Relaxed point defects in InS (I4/mmm)

Each is one defect in a periodic cell, named by the atoms that it adds and removes. Nearby atoms may have rearranged, and its site needn't be the most stable one. Unless it was free, the lattice is the bulk crystal's, which may come from another functional.

One S vacancy (In24S23), loosely relaxed in r2SCAN:
47
Lattice="7.9621 -7.9621 0 0 0 -11.2717 9.9527 1.9905 -5.6359" pbc="T T T"
In 13.874 -2.164 -15.543
S 15.848 -3.916 -15.161
S 11.99 -0.072 -15.156
In 9.922 1.851 -15.066
S 9.951 -5.915 -13.066
S 13.886 -5.982 -13.026
S 5.981 -1.976 -13.04
S 9.931 -1.994 -13.019
S 13.899 -1.998 -12.964
In 7.975 -3.763 -12.68
In 11.877 -3.809 -12.686
In 7.737 0.052 -12.722
In 3.907 0.269 -12.678
In 7.945 -4.279 -9.929
In 15.952 -4.274 -9.914
In 11.984 -4.222 -9.915
In 3.966 -0.287 -9.943
In 8.008 -0.206 -9.903
In 11.915 -0.227 -9.88
S 6.002 -1.974 -9.593
S 13.975 -5.989 -9.545
S 9.994 -5.937 -9.531
S 9.968 -1.97 -9.532
S 9.94 1.973 -9.496
S 7.972 -3.951 -7.406
S 11.985 -3.959 -7.357
S 3.997 0.026 -7.424
S 7.955 0.036 -7.368
In 6.015 -1.695 -7.06
In 14 -5.691 -7.007
In 5.961 -5.649 -7.016
In 10.029 -5.623 -7.027
In 2.25 -1.929 -7.033
In 9.949 -1.664 -6.994
In 9.898 -6.3 -4.315
In 13.92 -6.24 -4.277
In 9.965 -2.258 -4.27
In 6.034 -2.225 -4.311
S 3.98 -3.965 -3.963
S 7.972 -4.01 -3.949
S 11.968 -3.981 -3.942
S 7.904 -0.083 -3.943
S 3.947 -0.026 -3.938
S 5.942 -5.904 -1.76
S 1.996 -1.965 -1.73
In 4.01 -3.786 -1.418
In 8.004 -7.753 -1.153

One S vacancy (In24S23, charge -2), loosely relaxed in r2SCAN:
47
Lattice="7.9621 -7.9621 0 0 0 -11.2717 9.9527 1.9905 -5.6359" pbc="T T T"
In 13.91 -2.099 -15.446
In 9.951 1.868 -15.339
S 15.934 -4.026 -15.144
S 12.026 -0.136 -15.093
S 13.89 -6.024 -12.982
S 9.953 -5.942 -12.994
S 5.964 -1.974 -13.015
S 9.905 -2.019 -12.988
In 8.008 -3.889 -12.706
In 7.71 0.01 -12.663
In 3.923 0.127 -12.716
In 11.91 -3.692 -12.63
In 12.068 -0.318 -10.132
In 7.966 -4.156 -9.898
In 12.012 -4.245 -9.887
In 15.971 -4.226 -9.878
In 3.905 -0.306 -9.934
In 8.096 -0.171 -9.855
S 13.993 -5.978 -9.585
S 9.997 -5.946 -9.564
S 6.035 -2.005 -9.606
S 9.913 -2.05 -9.56
S 11.987 -0.057 -7.482
S 7.959 -3.997 -7.362
S 4.036 0.043 -7.436
S 11.96 -3.996 -7.334
S 15.915 -3.986 -7.337
S 7.943 0.001 -7.337
S 4.048 -4.004 -7.246
In 5.88 -1.76 -7.067
In 13.971 -5.844 -7.037
In 5.928 -5.716 -6.998
In 9.96 -5.713 -7.031
In 10.004 -1.744 -7.037
In 1.387 -1.038 -7.046
In 9.975 -6.174 -4.251
In 6.057 -2.187 -4.285
In 13.944 -6.136 -4.242
In 10.018 -2.13 -4.244
S 8.003 -3.989 -3.973
S 3.983 0.024 -3.991
S 7.951 -7.95 -3.927
S 4.099 -4.07 -3.911
S 11.993 -3.971 -3.88
S 7.967 -0.043 -3.889
In 4.022 -3.889 -1.373
In 8.01 -7.843 -1.32

One S vacancy (In24S23, charge -1, atomic moments summing to 0.7 μB), relaxed in r2SCAN:
47
Lattice="7.9621 -7.9621 0 0 0 -11.2717 9.9527 1.9905 -5.6359" pbc="T T T"
In 13.9 -2.114 -15.482
In 9.985 1.848 -15.359
S 15.991 -4.07 -15.133
S 12.046 -0.137 -15.132
S 9.941 -5.954 -13.002
S 13.904 -6.015 -12.983
S 5.98 -1.99 -13.029
S 9.936 -2.009 -12.994
In 8.01 -3.858 -12.684
In 7.704 0.006 -12.652
In 3.919 0.168 -12.692
In 11.924 -3.693 -12.644
In 12.031 -0.27 -10.095
In 12.005 -4.253 -9.903
In 7.974 -4.171 -9.898
In 15.971 -4.233 -9.88
In 3.941 -0.305 -9.933
In 8.077 -0.179 -9.868
S 13.983 -5.979 -9.568
S 6.023 -2.004 -9.577
S 9.971 -5.963 -9.532
S 17.894 -5.974 -9.525
S 9.927 -2.024 -9.548
S 7.979 -3.991 -7.366
S 11.975 -3.989 -7.358
S 4.017 0.042 -7.433
S 4.044 -4.007 -7.297
S 7.941 -0.004 -7.342
In 1.393 -1.136 -7.093
In 13.963 -5.825 -7.026
In 5.929 -5.703 -7.001
In 9.986 -5.674 -7.013
In 5.873 -1.749 -7.046
In 9.99 -1.734 -7.024
In 9.969 -6.219 -4.252
In 6.048 -2.217 -4.297
In 10.007 -2.15 -4.252
In 13.949 -6.139 -4.243
S 7.992 -3.997 -3.953
S 3.979 0.011 -3.957
S 4.06 -4.036 -3.937
S 11.979 -3.988 -3.892
S 7.996 -0.014 -3.877
S 2.02 -2.014 -1.831
S 5.955 -5.952 -1.714
In 4.003 -3.872 -1.39
In 8.008 -7.828 -1.304

One S vacancy (In24S23, charge +1, atomic moments summing to 0.6 μB), loosely relaxed in r2SCAN:
47
Lattice="7.9621 -7.9621 0 0 0 -11.2717 9.9527 1.9905 -5.6359" pbc="T T T"
In 13.943 -2.285 -15.559
In 9.974 1.847 -15.637
S 15.954 -4.034 -15.095
S 8.083 0.099 -15.105
S 11.87 0.07 -15.085
S 9.937 -5.932 -13.073
S 5.997 -1.964 -13.056
S 13.871 -5.975 -12.982
S 9.94 -2.014 -12.986
S 13.874 -1.995 -13.008
In 11.87 -3.799 -12.667
In 7.968 -3.75 -12.652
In 7.682 0.051 -12.639
In 3.902 0.284 -12.642
In 7.954 -4.267 -9.897
In 11.943 -4.302 -9.904
In 15.897 -4.282 -9.927
In 3.983 -0.305 -9.908
In 7.991 -0.257 -9.863
In 11.887 -0.258 -9.869
S 9.958 1.968 -9.688
S 13.92 -2.003 -9.593
S 9.874 -6.056 -9.45
S 13.963 -6.016 -9.516
S 5.99 -2.005 -9.534
S 9.959 -1.993 -9.505
S 11.97 -3.961 -7.367
S 7.961 -3.918 -7.368
S 4.03 0.021 -7.381
S 7.989 0.058 -7.338
In 13.979 -5.693 -6.976
In 5.942 -5.584 -6.98
In 9.999 -5.569 -6.986
In 2.294 -1.916 -6.983
In 9.957 -1.677 -6.963
In 6.046 -1.635 -7.006
In 9.993 -6.281 -4.315
In 5.977 -2.327 -4.308
In 13.935 -6.249 -4.235
In 9.949 -2.249 -4.238
S 7.975 -4.005 -3.92
S 11.958 -4.002 -3.925
S 3.978 -0.036 -3.903
S 5.961 -5.932 -1.781
S 1.991 -1.959 -1.727
In 7.973 -7.7 -1.501
In 3.978 -3.731 -1.412

One interstitial H atom (HIn24S24, charge +1), loosely relaxed in r2SCAN:
49
Lattice="7.9621 -7.9621 0 0 0 -11.2717 9.9527 1.9905 -5.6359" pbc="T T T"
In 9.975 1.68 -15.701
In 13.965 -2.358 -15.577
S 9.942 -5.928 -13.036
S 13.929 -5.936 -13.039
S 5.982 -1.939 -13.05
S 9.959 -1.948 -13.03
S 9.945 1.986 -12.834
In 7.977 -3.634 -12.64
In 11.928 -3.647 -12.642
In 3.98 0.347 -12.633
In 7.872 0.265 -12.633
In 7.959 -4.275 -9.922
In 11.903 -4.33 -9.932
In 15.839 -4.24 -9.917
In 3.997 -0.307 -9.92
In 7.954 -0.336 -9.912
In 11.934 -0.314 -9.906
S 6.021 -6.022 -9.514
S 9.887 -6.037 -9.503
S 13.922 -5.989 -9.538
S 5.973 -2.011 -9.515
S 9.96 -2.007 -9.528
S 13.944 -2.005 -9.522
S 1.948 -1.935 -9.517
S 3.954 -3.951 -7.426
S 7.95 -3.93 -7.391
S 11.937 -3.945 -7.417
S 3.997 0.04 -7.393
S 7.985 0.065 -7.403
In 13.922 -5.65 -7.01
In 5.969 -5.61 -7.004
In 9.96 -5.594 -6.999
In 2.095 -1.727 -6.997
In 9.96 -1.652 -7.001
In 6.012 -1.615 -6.995
H 7.966 -7.906 -5.757
In 13.936 -6.291 -4.291
In 10.03 -6.226 -4.283
In 5.962 -2.329 -4.299
In 9.937 -2.289 -4.284
S 7.968 -7.94 -3.964
S 7.965 -3.987 -3.892
S 11.938 -3.999 -3.9
S 3.985 -0.011 -3.886
S 8.04 0.057 -3.886
S 5.957 -5.94 -1.764
S 1.98 -1.939 -1.758
In 7.95 -7.555 -1.428
In 3.971 -3.608 -1.362

One interstitial H atom (HIn24S24, charge -1), loosely relaxed in r2SCAN:
49
Lattice="7.9621 -7.9621 0 0 0 -11.2717 9.9527 1.9905 -5.6359" pbc="T T T"
In 13.988 -2.229 -15.55
In 10.054 1.792 -15.551
S 9.973 -5.993 -12.975
S 13.937 -5.924 -13.016
S 6.01 -1.993 -12.981
S 9.99 -1.977 -13.041
In 12.008 -3.767 -12.672
In 8.01 -3.705 -12.619
In 7.984 0.174 -12.638
In 4.027 0.277 -12.609
In 15.926 -4.302 -9.918
In 7.986 -4.237 -9.871
In 11.915 -4.235 -9.894
In 4.034 -0.281 -9.867
In 11.943 -0.318 -9.929
In 7.969 -0.228 -9.889
S 6.009 -5.985 -9.562
S 2.027 -2 -9.562
S 13.949 -2.008 -9.57
S 9.954 1.951 -9.565
S 9.976 -6.021 -9.528
S 13.934 -6.009 -9.511
S 5.99 -2.065 -9.507
S 9.984 -2.063 -9.532
S 7.98 -7.935 -7.409
S 4.003 -3.977 -7.385
S 7.971 -4.004 -7.329
S 11.929 -3.989 -7.332
S 3.989 -0.028 -7.329
S 7.952 -0.04 -7.271
In 9.943 -5.774 -6.999
In 5.978 -5.741 -7.024
In 13.951 -5.692 -7.001
In 5.93 -1.821 -6.999
In 10.046 -1.803 -7.021
In 1.968 -1.73 -7.029
H 7.972 -0.02 -5.587
In 13.86 -6.177 -4.256
In 9.974 -2.302 -4.277
In 9.951 -6.264 -4.242
In 5.979 -2.281 -4.24
S 8.013 0.008 -4.077
S 11.995 -4.006 -3.966
S 7.991 -4.026 -3.873
S 4.013 -0.035 -3.863
S 5.994 -5.961 -1.758
S 2 -1.987 -1.767
In 7.993 -7.71 -1.401
In 4.021 -3.724 -1.398

One interstitial H atom (HIn24S24, atomic moments summing to 0.7 μB), loosely relaxed in r2SCAN:
49
Lattice="7.9621 -7.9621 0 0 0 -11.2717 9.9527 1.9905 -5.6359" pbc="T T T"
In 9.953 1.729 -15.604
In 13.921 -2.279 -15.544
S 11.935 -0.007 -15.166
S 15.93 -4.01 -15.149
S 9.942 -5.919 -13.047
S 13.921 -5.949 -13.016
S 9.946 -1.966 -13.012
S 5.978 -1.94 -13.039
S 17.9 -5.973 -12.846
In 7.967 -3.677 -12.664
In 3.961 0.322 -12.663
In 11.925 -3.683 -12.636
In 7.873 0.236 -12.637
In 7.942 -4.281 -9.935
In 11.912 -4.295 -9.908
In 15.845 -4.214 -9.913
In 3.973 -0.302 -9.94
In 7.958 -0.298 -9.899
In 11.941 -0.31 -9.919
S 9.919 -5.998 -9.544
S 13.935 -5.981 -9.522
S 5.971 -1.991 -9.547
S 9.958 -2.004 -9.526
S 3.954 -3.95 -7.367
S 7.954 -3.933 -7.408
S 11.945 -3.949 -7.383
S 3.98 0.041 -7.412
S 7.985 0.054 -7.38
In 5.976 -5.623 -7.005
In 9.962 -5.636 -7.025
In 13.944 -5.636 -6.995
In 2.089 -1.744 -7.015
In 9.971 -1.655 -6.999
In 6.001 -1.645 -7.02
H 7.968 -7.941 -5.723
In 13.956 -6.265 -4.273
In 10.018 -6.188 -4.288
In 5.983 -2.256 -4.294
In 9.953 -2.266 -4.273
S 7.974 -7.929 -4.001
S 4.006 -3.98 -3.919
S 7.969 -3.973 -3.925
S 11.938 -3.995 -3.893
S 3.989 0.01 -3.921
S 7.987 0 -3.877
S 5.971 -5.921 -1.762
S 1.995 -1.942 -1.772
In 7.967 -7.65 -1.401
In 3.999 -3.662 -1.377

One interstitial Li atom (In24LiS24, charge +1), loosely relaxed in r2SCAN:
49
Lattice="7.9621 -7.9621 0 0 0 -11.2717 9.9527 1.9905 -5.6359" pbc="T T T"
In 14.039 -2.293 -15.532
In 9.955 1.706 -15.549
S 11.95 -0.01 -15.173
S 9.957 -5.912 -13.038
S 13.987 -5.946 -13.03
S 10.026 -1.954 -12.99
S 5.963 -1.941 -12.997
In 7.98 -3.641 -12.689
In 4.01 0.37 -12.653
In 11.952 -3.701 -12.593
In 7.964 0.289 -12.6
In 3.979 -0.259 -9.957
In 11.967 -4.315 -9.888
In 8.001 -4.227 -9.941
In 15.957 -4.245 -9.91
In 7.98 -0.303 -9.865
In 11.929 -0.276 -9.938
S 5.943 -1.982 -9.556
S 6.044 -5.964 -9.518
S 9.94 -5.955 -9.514
S 13.976 -5.983 -9.529
S 9.992 -1.997 -9.549
S 13.908 -2.024 -9.512
S 9.964 1.969 -9.529
S 7.929 -7.928 -7.387
S 11.967 -3.958 -7.367
S 4.014 -3.935 -7.373
S 7.977 -3.885 -7.376
S 3.917 0.076 -7.425
S 7.956 -0.029 -7.335
In 10.286 -1.769 -7.051
In 5.675 -1.734 -7.055
In 14.079 -5.747 -7.012
In 6.023 -5.628 -6.993
In 9.946 -5.612 -6.993
In 1.919 -1.643 -7.016
Li 7.979 -1.873 -5.657
In 13.972 -6.263 -4.283
In 9.897 -6.221 -4.277
In 5.726 -2.21 -4.223
In 10.235 -2.243 -4.217
S 8 -3.862 -3.958
S 12.05 -4.007 -3.852
S 4.004 0.018 -3.907
S 7.989 -0.027 -3.897
S 6.019 -5.907 -1.76
S 2.066 -1.923 -1.772
In 7.972 -7.68 -1.377
In 4.039 -3.683 -1.344

One interstitial P atom (In24PS24, charge -1), relaxed in r2SCAN:
49
Lattice="7.9621 -7.9621 0 0 0 -11.2717 9.9527 1.9905 -5.6359" pbc="T T T"
In 13.974 -2.229 -15.49
S 11.893 -0.078 -15.159
S 10.061 -6.025 -12.983
S 13.918 -6.015 -12.993
S 13.879 -2.035 -12.96
S 9.946 1.936 -12.986
S 5.835 -2.206 -12.811
S 10.064 -2.187 -12.845
In 11.955 -3.882 -12.619
In 7.971 -3.788 -12.587
In 3.976 0.078 -12.645
In 7.948 0.322 -12.527
In 12.051 -4.249 -9.898
In 16.003 -4.22 -9.868
In 7.984 -0.394 -9.908
In 11.915 -0.345 -9.895
In 4.121 -0.226 -9.871
In 0.348 -0.053 -9.897
In 7.95 -4.237 -9.844
S 13.923 -6.041 -9.557
S 9.987 1.947 -9.567
S 9.961 -5.998 -9.485
S 5.988 -5.903 -9.501
S 5.947 -2.076 -9.476
S 9.966 -2.085 -9.519
S 13.936 -2.077 -9.549
S 7.961 -0.006 -7.471
S 11.899 -3.974 -7.394
S 3.906 -0.07 -7.358
S 11.982 -0.042 -7.388
S 15.894 -4.064 -7.344
S 7.998 -4.009 -7.305
In 10.005 -5.781 -6.958
In 13.933 -5.796 -7.046
In 5.947 -5.736 -6.985
In 1.968 -1.831 -6.99
In 9.93 -1.848 -6.979
In 5.99 -1.811 -6.94
S 7.946 0.942 -4.59
In 13.561 -6.043 -4.277
In 9.847 -6.189 -4.218
In 5.896 -2.232 -4.154
In 9.979 -2.159 -4.191
S 11.945 -4.009 -3.902
S 4.02 -0.082 -3.912
S 7.963 -4.145 -3.824
P 7.928 -0.762 -3.515
In 8.017 -7.79 -1.408
In 3.918 -3.889 -1.348

One interstitial P atom (In24PS24, charge +1), loosely relaxed in r2SCAN:
49
Lattice="7.9621 -7.9621 0 0 0 -11.2717 9.9527 1.9905 -5.6359" pbc="T T T"
In 14.094 -2.175 -15.45
S 9.903 -1.979 -13.152
S 9.898 1.903 -13.112
S 10.039 -5.998 -12.972
S 13.95 -5.933 -13.024
In 7.998 -3.809 -12.672
S 6.014 -2.035 -12.679
In 7.892 0.2 -12.733
In 11.903 -3.737 -12.642
In 3.979 0.294 -12.593
In 0.229 -0.17 -9.986
In 8.054 -0.22 -10.01
In 8.012 -4.278 -9.925
In 11.959 -4.306 -9.93
In 16.007 -4.133 -9.892
In 4.082 -0.233 -9.888
In 11.805 -0.236 -9.933
S 13.952 -5.983 -9.568
S 2.043 -2.035 -9.566
S 6.064 -1.981 -9.604
S 9.968 -2.046 -9.643
S 6.001 -5.978 -9.536
S 10.004 -6.044 -9.515
S 13.909 -2.069 -9.485
S 8.127 0.143 -7.545
S 8.024 -3.964 -7.402
S 11.954 -3.957 -7.424
S 15.945 -4.015 -7.358
S 3.99 -0.027 -7.351
S 4.111 -3.881 -7.289
In 5.931 -1.734 -7.165
In 13.972 -5.731 -7.053
In 9.96 -1.767 -7.12
In 6.012 -5.787 -7.012
In 10.018 -5.703 -6.991
In 1.969 -1.758 -7.046
P 7.387 -1.673 -5.072
In 10.154 -2.283 -4.38
In 13.783 -6.059 -4.299
In 9.818 -6.14 -4.243
S 7.834 0.2 -4.128
S 0.081 -0.021 -3.979
S 8.082 -4.284 -3.872
S 12.076 -3.957 -3.872
S 4.001 0.004 -3.866
In 5.406 -2.096 -3.75
S 2.033 -1.994 -1.777
In 7.92 -7.783 -1.449
In 3.841 -3.834 -1.279

One interstitial P atom (In24PS24, atomic moments summing to 0.7 μB), relaxed in r2SCAN:
49
Lattice="7.9621 -7.9621 0 0 0 -11.2717 9.9527 1.9905 -5.6359" pbc="T T T"
In 13.996 -2.205 -15.479
S 11.913 -0.074 -15.152
S 10.044 -6.026 -12.98
S 13.917 -5.999 -12.986
S 9.951 1.952 -12.989
S 5.854 -2.187 -12.871
S 10.04 -2.176 -12.894
S 13.882 -2.015 -12.95
In 11.956 -3.856 -12.613
In 7.971 -3.804 -12.593
In 3.976 0.097 -12.639
In 7.948 0.363 -12.514
In 12.053 -4.241 -9.89
In 15.993 -4.233 -9.857
In 7.993 -0.412 -9.924
In 11.907 -0.322 -9.883
In 4.118 -0.227 -9.869
In 0.365 -0.041 -9.878
In 7.951 -4.235 -9.847
S 13.913 -6.045 -9.551
S 9.977 1.926 -9.561
S 9.96 -5.991 -9.474
S 5.989 -5.897 -9.496
S 5.946 -2.078 -9.489
S 9.975 -2.094 -9.532
S 13.924 -2.085 -9.54
S 7.961 -0.034 -7.489
S 11.905 -3.983 -7.378
S 11.947 -0.049 -7.368
S 15.893 -4.096 -7.318
S 7.996 -3.985 -7.308
S 3.94 -0.061 -7.347
In 13.921 -5.818 -7.043
In 5.945 -5.726 -6.977
In 9.924 -1.858 -6.997
In 1.984 -1.825 -6.988
In 6.003 -1.813 -6.958
In 9.998 -5.777 -6.945
S 7.942 0.913 -4.631
In 9.829 -6.204 -4.215
In 13.554 -6.033 -4.247
In 5.887 -2.27 -4.185
In 9.981 -2.209 -4.215
S 11.969 -4.003 -3.897
S 4.009 -0.082 -3.901
S 7.953 -4.161 -3.826
P 7.937 -0.73 -3.494
In 8.022 -7.8 -1.409
In 3.925 -3.881 -1.351

One interstitial Ni atom (In24NiS24, charge +2), loosely relaxed in r2SCAN:
49
Lattice="7.9621 -7.9621 0 0 0 -11.2717 9.9527 1.9905 -5.6359" pbc="T T T"
In 10.01 1.748 -15.563
In 13.991 -2.259 -15.528
S 11.922 -0.061 -15.193
S 14.004 -5.997 -13.097
S 9.861 1.943 -13.061
S 10.014 -5.974 -12.993
S 6.017 -1.957 -12.97
S 9.92 -1.956 -12.963
In 7.957 0.175 -12.7
In 11.859 -3.74 -12.631
In 4.029 0.302 -12.65
In 7.967 -3.753 -12.548
In 11.921 -4.258 -9.875
In 15.943 -4.269 -9.858
In 3.946 -0.288 -9.938
In 11.972 -0.251 -9.937
In 7.957 -0.247 -9.934
In 7.96 -4.129 -9.777
S 5.979 -1.986 -9.606
S 9.949 -1.976 -9.623
S 9.976 1.963 -9.554
S 6.061 -5.897 -9.457
S 13.891 -5.938 -9.547
S 9.884 -5.901 -9.421
S 4.017 -3.905 -7.351
S 3.93 0.022 -7.397
S 7.938 0.105 -7.41
S 15.917 -3.984 -7.335
S 11.899 -3.857 -7.335
In 10.208 -1.795 -7.153
S 7.96 -3.749 -7.134
In 5.707 -1.793 -7.136
In 14.084 -5.806 -7.038
In 5.927 -5.718 -6.951
In 1.888 -1.715 -7.037
In 10.004 -5.621 -6.923
Ni 7.97 -1.658 -5.869
In 13.835 -6.271 -4.32
In 9.905 -6.283 -4.227
In 6.024 -2.343 -4.165
In 9.915 -2.335 -4.155
S 7.964 -0.091 -4.153
S 4.032 -3.966 -3.913
S 11.957 -3.947 -3.895
S 4.01 -0.084 -3.912
S 7.986 -4.148 -3.764
S 2.019 -1.986 -1.744
In 7.952 -7.74 -1.403
In 4.056 -3.723 -1.36

One interstitial Ni atom (In24NiS24), loosely relaxed in r2SCAN:
49
Lattice="7.9621 -7.9621 0 0 0 -11.2717 9.9527 1.9905 -5.6359" pbc="T T T"
In 13.941 -2.242 -15.55
In 10.064 1.767 -15.539
S 15.888 -3.993 -15.182
S 10.003 -5.965 -13.026
S 13.904 -5.909 -12.999
S 6.059 -1.957 -13.024
S 9.897 -1.949 -12.996
In 7.98 -3.725 -12.604
In 11.925 -3.692 -12.643
In 4.001 0.303 -12.63
In 7.978 0.29 -12.629
In 7.963 -4.339 -9.889
In 15.946 -4.275 -9.902
In 11.953 -4.231 -9.906
In 4.014 -0.294 -9.912
In 11.973 -0.273 -9.904
In 7.997 -0.244 -9.886
S 13.896 -5.931 -9.55
S 6.051 -1.988 -9.553
S 9.928 -1.965 -9.579
S 10.023 -6.015 -9.538
S 2.024 -2.016 -9.525
S 8.002 -7.937 -7.37
S 7.969 -4.06 -7.392
S 15.904 -3.966 -7.373
S 4.014 -3.941 -7.378
S 11.897 -3.906 -7.381
S 4.028 -0.023 -7.372
S 7.943 0.272 -7.367
In 10.101 -1.826 -7.073
In 5.976 -5.741 -7.015
In 9.956 -5.722 -7.007
In 13.987 -5.738 -7.013
In 5.946 -1.792 -7.043
In 2.009 -1.704 -7.002
Ni 8.082 -1.087 -5.652
In 9.997 -6.313 -4.277
In 13.863 -6.163 -4.262
In 6.101 -2.341 -4.26
In 9.857 -2.334 -4.219
S 4.036 -3.966 -3.911
S 11.925 -3.915 -3.907
S 4.027 -0.053 -3.88
S 0.047 -0.008 -3.917
S 7.968 0.225 -3.932
S 7.972 -4.172 -3.821
S 2.012 -2.005 -1.741
In 7.952 -7.702 -1.392
In 4.056 -3.688 -1.382

One interstitial Ni atom (In24NiS24, charge +1, atomic moments summing to 0.9 μB), loosely relaxed in r2SCAN:
49
Lattice="7.9621 -7.9621 0 0 0 -11.2717 9.9527 1.9905 -5.6359" pbc="T T T"
In 13.978 -2.239 -15.543
In 10.05 1.78 -15.545
S 11.956 -0.035 -15.171
S 10.001 -5.944 -13.029
S 13.947 -5.925 -13.025
S 6.037 -1.947 -13.001
S 9.92 -1.943 -12.973
In 7.972 -3.736 -12.614
In 11.915 -3.721 -12.637
In 4.015 0.314 -12.633
In 7.985 0.267 -12.634
In 7.975 -4.28 -9.88
In 15.961 -4.276 -9.898
In 11.955 -4.236 -9.889
In 3.991 -0.274 -9.913
In 7.973 -0.26 -9.905
In 11.961 -0.265 -9.914
S 6.019 -1.985 -9.574
S 9.938 -1.971 -9.589
S 5.985 -5.975 -9.525
S 9.991 -5.981 -9.515
S 13.91 -5.94 -9.539
S 7.973 -7.943 -7.386
S 7.967 -3.956 -7.352
S 4.032 -3.93 -7.371
S 11.899 -3.892 -7.359
S 3.991 0.008 -7.378
S 7.951 0.175 -7.383
In 5.82 -1.815 -7.079
In 10.172 -1.827 -7.1
In 14.021 -5.757 -7.014
In 5.98 -5.729 -6.999
In 9.953 -5.693 -6.993
In 1.974 -1.703 -7.016
Ni 8.046 -1.245 -5.685
In 9.976 -6.298 -4.27
In 13.871 -6.175 -4.276
In 6.015 -2.325 -4.215
In 9.946 -2.296 -4.179
S 7.981 0.131 -3.961
S 7.981 -4.089 -3.853
S 4.026 -3.971 -3.906
S 11.956 -3.92 -3.904
S 0.05 -0.018 -3.913
S 4.029 -0.042 -3.886
S 5.986 -5.96 -1.739
S 2.028 -1.992 -1.743
In 7.969 -7.713 -1.395
In 4.055 -3.691 -1.372

One interstitial Co atom (CoIn24S24, charge +3), loosely relaxed in r2SCAN:
49
Lattice="7.9621 -7.9621 0 0 0 -11.2717 9.9527 1.9905 -5.6359" pbc="T T T"
In 9.977 1.715 -15.567
In 14.023 -2.295 -15.534
S 11.916 -0.056 -15.184
S 14.034 -6.024 -13.093
S 9.943 -5.909 -13.078
S 9.846 1.933 -13.058
S 5.958 -1.926 -12.963
S 9.964 -1.954 -12.936
In 7.95 -3.658 -12.686
In 4.015 0.35 -12.664
In 11.926 -3.703 -12.597
In 7.97 0.161 -12.615
In 11.91 -4.321 -9.876
In 15.903 -4.32 -9.914
In 7.965 -4.142 -9.925
In 3.995 -0.27 -9.949
In 7.986 -0.313 -9.866
In 11.915 -0.284 -9.933
S 5.969 -2.016 -9.608
S 9.971 -2.047 -9.585
S 13.945 -6.022 -9.476
S 6.078 -5.909 -9.486
S 9.861 -5.912 -9.453
S 13.931 -1.994 -9.532
S 9.907 1.92 -9.498
S 4.015 -3.917 -7.361
S 3.934 0.019 -7.411
S 11.927 -3.925 -7.341
S 7.956 -3.792 -7.196
S 7.943 -0.169 -7.223
In 5.714 -1.796 -7.132
In 10.189 -1.778 -7.115
In 5.961 -5.684 -6.974
In 14.017 -5.656 -6.993
In 9.943 -5.611 -6.965
In 1.903 -1.674 -7.013
Co 7.964 -1.977 -5.639
In 9.882 -6.297 -4.285
In 13.945 -6.311 -4.316
In 5.75 -2.194 -4.16
S 7.983 -3.798 -4.062
In 10.207 -2.178 -4.136
S 7.975 -0.164 -4.081
S 11.995 -3.985 -3.862
S 4.002 -0.046 -3.929
S 6.03 -5.887 -1.784
S 2 -1.974 -1.744
In 7.993 -7.621 -1.368
In 4.009 -3.692 -1.34

One interstitial Co atom (CoIn24S24, charge +1, atomic moments summing to 1.9 μB), loosely relaxed in r2SCAN:
49
Lattice="7.9621 -7.9621 0 0 0 -11.2717 9.9527 1.9905 -5.6359" pbc="T T T"
In 9.953 1.718 -15.553
In 14.009 -2.293 -15.535
S 11.929 -0.024 -15.173
S 13.977 -5.977 -13.045
S 17.864 -5.975 -13.035
S 9.945 -5.936 -13.02
S 5.958 -1.961 -12.983
S 9.971 -1.97 -12.968
In 7.961 -3.697 -12.688
In 3.997 0.328 -12.658
In 11.928 -3.727 -12.612
In 7.961 0.224 -12.632
In 11.936 -4.3 -9.885
In 7.975 -4.197 -9.916
In 15.936 -4.216 -9.889
In 7.971 -0.271 -9.867
In 11.906 -0.254 -9.918
In 3.992 -0.249 -9.934
S 5.961 -1.997 -9.577
S 9.962 -2.013 -9.568
S 6.03 -5.959 -9.51
S 9.919 -5.955 -9.505
S 13.949 -5.997 -9.529
S 13.909 -2.007 -9.524
S 9.941 1.968 -9.538
S 11.938 -3.95 -7.368
S 3.998 -3.95 -7.374
S 3.933 0.036 -7.406
S 7.951 -3.906 -7.312
S 7.948 -0.02 -7.313
In 5.742 -1.785 -7.079
In 10.192 -1.806 -7.071
In 14.044 -5.779 -7.019
In 5.978 -5.692 -6.99
In 9.945 -5.655 -6.998
In 1.928 -1.675 -7.015
Co 7.972 -1.97 -5.625
In 13.939 -6.276 -4.282
In 9.854 -6.171 -4.254
In 5.739 -2.171 -4.208
In 10.195 -2.188 -4.19
S 7.971 -3.943 -3.971
S 7.979 -0.056 -3.965
S 12 -4.005 -3.868
S 3.984 -0.021 -3.906
S 2.018 -1.964 -1.75
S 5.99 -5.938 -1.739
In 7.964 -7.714 -1.39
In 4.011 -3.725 -1.352

One interstitial Co atom (CoIn24S24, charge +2, atomic moments summing to 1.1 μB), loosely relaxed in r2SCAN:
49
Lattice="7.9621 -7.9621 0 0 0 -11.2717 9.9527 1.9905 -5.6359" pbc="T T T"
In 9.968 1.713 -15.563
In 14.018 -2.289 -15.533
S 11.906 -0.063 -15.183
S 13.988 -5.989 -13.076
S 9.881 1.969 -13.052
S 9.969 -5.944 -13.039
S 5.976 -1.956 -12.946
S 9.96 -1.965 -12.933
In 7.969 -3.702 -12.659
In 4.02 0.333 -12.655
In 11.944 -3.703 -12.607
In 7.97 0.209 -12.636
In 11.909 -4.306 -9.885
In 15.918 -4.265 -9.898
In 7.963 -4.183 -9.905
In 3.979 -0.271 -9.939
In 7.966 -0.268 -9.897
In 11.916 -0.274 -9.931
S 5.976 -2.004 -9.613
S 9.952 -2.018 -9.601
S 13.923 -5.99 -9.512
S 6.048 -5.942 -9.491
S 9.906 -5.947 -9.474
S 9.938 1.96 -9.528
S 4.024 -3.913 -7.364
S 11.913 -3.908 -7.355
S 3.946 0.001 -7.398
S 11.94 0.001 -7.378
S 7.937 -0.03 -7.327
S 7.962 -3.858 -7.245
In 5.784 -1.765 -7.136
In 10.13 -1.765 -7.125
In 5.968 -5.682 -6.976
In 14.025 -5.702 -7.013
In 9.964 -5.631 -6.974
In 1.911 -1.679 -7.017
Co 7.965 -1.978 -5.638
In 13.923 -6.296 -4.306
In 9.872 -6.239 -4.266
In 5.806 -2.207 -4.149
In 10.138 -2.207 -4.136
S 7.99 -3.94 -3.954
S 7.966 -0.104 -4.028
S 3.989 -3.97 -3.898
S 11.983 -3.968 -3.875
S 4.014 -0.065 -3.916
S 5.995 -5.929 -1.75
In 7.977 -7.672 -1.383
In 4.009 -3.702 -1.344
